Relaxed structures: P-3m1 SrMg2Sb2(10-11) on Pmc21 ScAlN2(100) [wurtzite (11-20)]

2 cells of SrMg2Sb2(10-11) on 3 of ScAlN2(100), with [1-210] along [001]; the film is strained by +4.7% and +0.5% in the plane and −0.9% along its normal. The learned potential PET-MAD placed the film on the substrate, for up to three pairs of terminations. DFT then relaxed up to 6 Å on each side of the interface, with the rest of the substrate held and the rest of the film rigid, and the same atoms of each slab alone.

The strained slab of P-3m1 SrMg2Sb2(10-11) alone (28 Mg, 28 Sb and 14 Sr atoms), relaxed in r2SCAN+rVV10:
70
Lattice="4.9339 0 0 0 17.7466 0 0 0 35.84" pbc="T T F"
Mg 4.616 1.887 6.608
Mg 2.15 10.76 6.608
Sb 2.149 3.274 6.874
Sb 4.616 12.148 6.874
Sr 4.617 5.712 7.221
Sr 2.15 14.585 7.221
Sb 2.15 8.082 7.375
Sb 4.617 16.956 7.375
Mg 2.151 0.561 8.222
Mg 4.618 9.435 8.221
Mg 2.154 3.684 9.721
Mg 4.621 12.557 9.721
Sb 4.617 5.123 10.474
Sb 2.15 13.996 10.474
Sr 2.151 7.573 10.735
Sr 4.617 16.447 10.735
Sb 2.151 1.095 11.023
Sb 4.618 9.968 11.023
Mg 4.616 2.526 11.782
Mg 2.149 11.399 11.782
Mg 4.62 5.59 13.306
Mg 2.153 14.464 13.306
Sb 2.151 7.02 14.064
Sb 4.618 15.893 14.064
Sr 2.151 0.567 14.336
Sr 4.618 9.441 14.336
Sb 4.618 2.993 14.611
Sb 2.151 11.867 14.611
Mg 2.149 4.424 15.37
Mg 4.616 13.297 15.37
Mg 2.153 7.489 16.894
Mg 4.62 16.362 16.894
Sb 2.151 0.045 17.651
Sb 4.618 8.918 17.651
Sr 4.618 2.466 17.924
Sr 2.151 11.339 17.924
Sb 2.151 4.892 18.198
Sb 4.618 13.765 18.198
Mg 4.616 6.322 18.957
Mg 2.149 15.196 18.957
Mg 2.153 0.514 20.481
Mg 4.62 9.387 20.481
Sb 4.618 1.943 21.239
Sb 2.151 10.817 21.239
Sr 2.151 4.364 21.511
Sr 4.618 13.237 21.511
Sb 4.618 6.79 21.785
Sb 2.151 15.664 21.785
Mg 2.149 8.221 22.544
Mg 4.616 17.094 22.544
Mg 4.62 2.413 24.069
Mg 2.153 11.286 24.069
Sb 2.151 3.842 24.826
Sb 4.618 12.715 24.826
Sr 4.619 6.233 25.113
Sr 2.152 15.106 25.113
Sb 2.152 8.691 25.377
Sb 4.619 17.564 25.377
Mg 2.154 1.253 26.133
Mg 4.621 10.127 26.133
Mg 2.159 4.38 27.628
Mg 4.626 13.254 27.628
Sb 4.623 5.732 28.473
Sb 2.156 14.605 28.473
Sr 2.158 8.098 28.627
Sr 4.625 16.972 28.627
Sb 2.16 1.67 28.982
Sb 4.627 10.544 28.982
Mg 4.626 3.059 29.232
Mg 2.159 11.932 29.232

The interface (36 Al, 28 Mg, 72 N, 28 Sb, 36 Sc and 14 Sr atoms), relaxed in r2SCAN+rVV10:
214
Lattice="4.9339 0 0 0 17.7466 0 0 0 56" pbc="T T F"
Sc 2.434 1.011 6.513
Sc 4.901 4.91 6.514
Sc 2.434 6.927 6.513
Sc 4.901 10.825 6.514
Sc 2.434 12.842 6.513
Sc 4.901 16.741 6.514
N 4.542 0.983 6.648
N 2.078 4.938 6.648
N 4.542 6.899 6.648
N 2.078 10.853 6.648
N 4.542 12.814 6.648
N 2.078 16.769 6.648
Al 0.052 1.985 8.193
N 1.951 2.125 8.15
N 4.422 3.794 8.151
Al 2.521 3.933 8.192
Al 0.052 7.901 8.193
N 1.951 8.04 8.15
N 4.422 9.709 8.151
Al 2.521 9.849 8.192
Al 0.052 13.816 8.193
N 1.951 13.956 8.15
N 4.422 15.625 8.151
Al 2.521 15.764 8.192
Sc 2.454 1.039 9.853
N 4.621 1.086 9.879
N 2.154 4.832 9.88
Sc 4.924 4.878 9.855
Sc 2.454 6.955 9.853
N 4.621 7.002 9.879
N 2.154 10.748 9.88
Sc 4.924 10.793 9.855
Sc 2.454 12.87 9.853
N 4.621 12.917 9.879
N 2.154 16.663 9.88
Sc 4.924 16.709 9.855
Al 0.092 2.013 11.517
N 1.97 2.132 11.517
N 4.437 3.784 11.517
Al 2.559 3.903 11.517
Al 0.092 7.928 11.517
N 1.97 8.047 11.517
N 4.437 9.7 11.517
Al 2.559 9.818 11.517
Al 0.092 13.844 11.517
N 1.97 13.963 11.517
N 4.437 15.615 11.517
Al 2.559 15.734 11.517
Sc 2.464 1.038 13.178
N 4.626 1.085 13.178
N 2.159 4.83 13.178
Sc 4.931 4.878 13.178
Sc 2.464 6.953 13.178
N 4.626 7.001 13.178
N 2.159 10.746 13.178
Sc 4.931 10.793 13.178
Sc 2.464 12.869 13.178
N 4.626 12.917 13.178
N 2.159 16.661 13.178
Sc 4.931 16.709 13.178
Al 0.092 2.013 14.839
N 1.97 2.132 14.839
N 4.437 3.784 14.839
Al 2.559 3.903 14.839
Al 0.092 7.928 14.839
N 1.97 8.047 14.839
N 4.437 9.7 14.839
Al 2.559 9.818 14.839
Al 0.092 13.844 14.839
N 1.97 13.963 14.839
N 4.437 15.615 14.839
Al 2.559 15.734 14.839
Sc 2.464 1.038 16.5
N 4.626 1.085 16.5
N 2.159 4.83 16.5
Sc 4.931 4.878 16.5
Sc 2.464 6.953 16.5
N 4.626 7.001 16.5
N 2.159 10.746 16.5
Sc 4.931 10.793 16.5
Sc 2.464 12.869 16.5
N 4.626 12.917 16.5
N 2.159 16.661 16.5
Sc 4.931 16.709 16.5
Al 0.092 2.013 18.16
N 1.97 2.132 18.16
N 4.437 3.784 18.16
Al 2.559 3.903 18.16
Al 0.092 7.928 18.16
N 1.97 8.047 18.16
N 4.437 9.7 18.16
Al 2.559 9.818 18.16
Al 0.092 13.844 18.16
N 1.97 13.963 18.16
N 4.437 15.615 18.16
Al 2.559 15.734 18.16
Sc 2.464 1.038 19.821
N 4.626 1.085 19.821
N 2.159 4.83 19.821
Sc 4.931 4.878 19.821
Sc 2.464 6.953 19.821
N 4.626 7.001 19.821
N 2.159 10.746 19.821
Sc 4.931 10.793 19.821
Sc 2.464 12.869 19.821
N 4.626 12.917 19.821
N 2.159 16.661 19.821
Sc 4.931 16.709 19.821
Al 2.561 3.882 21.397
Al 0.098 13.865 21.399
Al 0.083 2.01 21.493
N 1.977 2.094 21.527
N 4.434 3.776 21.46
Al 0.104 7.947 21.473
N 1.984 8.04 21.478
N 4.45 9.714 21.481
Al 2.569 9.807 21.465
N 1.976 13.958 21.489
Al 2.553 15.732 21.516
N 4.453 15.658 21.547
N 2.12 4.874 22.976
N 4.595 12.849 22.966
Sc 0.007 4.995 23.075
N 4.619 7.064 23.138
N 2.161 10.717 23.12
Sc 2.428 0.971 23.2
N 4.595 1.123 23.207
Sc 2.471 7 23.203
Sc 0.019 10.76 23.176
Sc 2.477 12.804 23.165
N 2.128 16.631 23.219
Sc 4.875 16.733 23.29
Al 0.187 14.017 24.242
Al 2.672 3.734 24.274
Al 0.109 2.27 24.699
N 4.381 3.966 24.683
Al 2.597 9.733 24.699
N 1.954 2.171 24.813
Al 0.147 7.99 24.751
N 1.966 8.039 24.825
N 4.432 9.714 24.834
N 1.868 13.863 24.79
Al 2.548 15.566 24.822
N 4.379 15.504 24.862
Mg 2.237 1.371 26.692
Mg 4.749 10.112 26.781
Sb 2.269 11.395 27.178
Sr 4.856 14.063 27.315
Sb 4.676 2.498 27.495
Sr 2.279 5.015 27.528
Sb 4.717 7.32 27.626
Sb 2.258 16.406 27.558
Mg 2.261 8.713 28.443
Mg 4.723 17.632 28.514
Mg 2.265 11.765 30.014
Mg 4.728 2.927 30.235
Sb 4.733 13.208 30.727
Sb 2.26 4.349 30.808
Sr 4.729 6.794 31.013
Sr 2.266 15.624 30.994
Sb 4.729 0.285 31.323
Sb 2.262 9.158 31.323
Mg 2.261 1.716 32.082
Mg 4.728 10.589 32.082
Mg 2.265 4.781 33.607
Mg 4.732 13.654 33.607
Sb 4.73 6.21 34.364
Sb 2.263 15.084 34.364
Sr 2.262 8.631 34.637
Sr 4.729 17.504 34.637
Sb 2.262 2.184 34.911
Sb 4.729 11.057 34.911
Mg 4.728 3.614 35.67
Mg 2.261 12.488 35.67
Mg 4.732 6.679 37.194
Mg 2.265 15.553 37.194
Sb 2.263 8.109 37.951
Sb 4.73 16.982 37.951
Sr 2.262 1.656 38.224
Sr 4.729 10.529 38.224
Sb 4.729 4.082 38.498
Sb 2.262 12.955 38.498
Mg 2.261 5.513 39.257
Mg 4.728 14.386 39.257
Mg 2.265 8.578 40.782
Mg 4.732 17.451 40.782
Sb 2.263 1.134 41.539
Sb 4.73 10.007 41.539
Sr 4.729 3.555 41.811
Sr 2.262 12.428 41.811
Sb 2.262 5.981 42.086
Sb 4.729 14.854 42.086
Mg 4.728 7.411 42.845
Mg 2.261 16.285 42.845
Mg 2.265 1.603 44.369
Mg 4.732 10.476 44.369
Sb 4.73 3.032 45.126
Sb 2.263 11.906 45.126
Sr 2.264 5.423 45.413
Sr 4.731 14.297 45.413
Sb 4.73 7.881 45.678
Sb 2.263 16.754 45.678
Mg 4.732 0.444 46.433
Mg 2.265 9.317 46.433
Mg 4.738 3.571 47.928
Mg 2.271 12.444 47.928
Sb 2.268 4.922 48.773
Sb 4.735 13.795 48.773
Sr 4.736 7.289 48.927
Sr 2.269 16.162 48.927
Sb 4.738 0.861 49.282
Sb 2.271 9.734 49.282
Mg 2.271 2.249 49.532
Mg 4.737 11.122 49.532
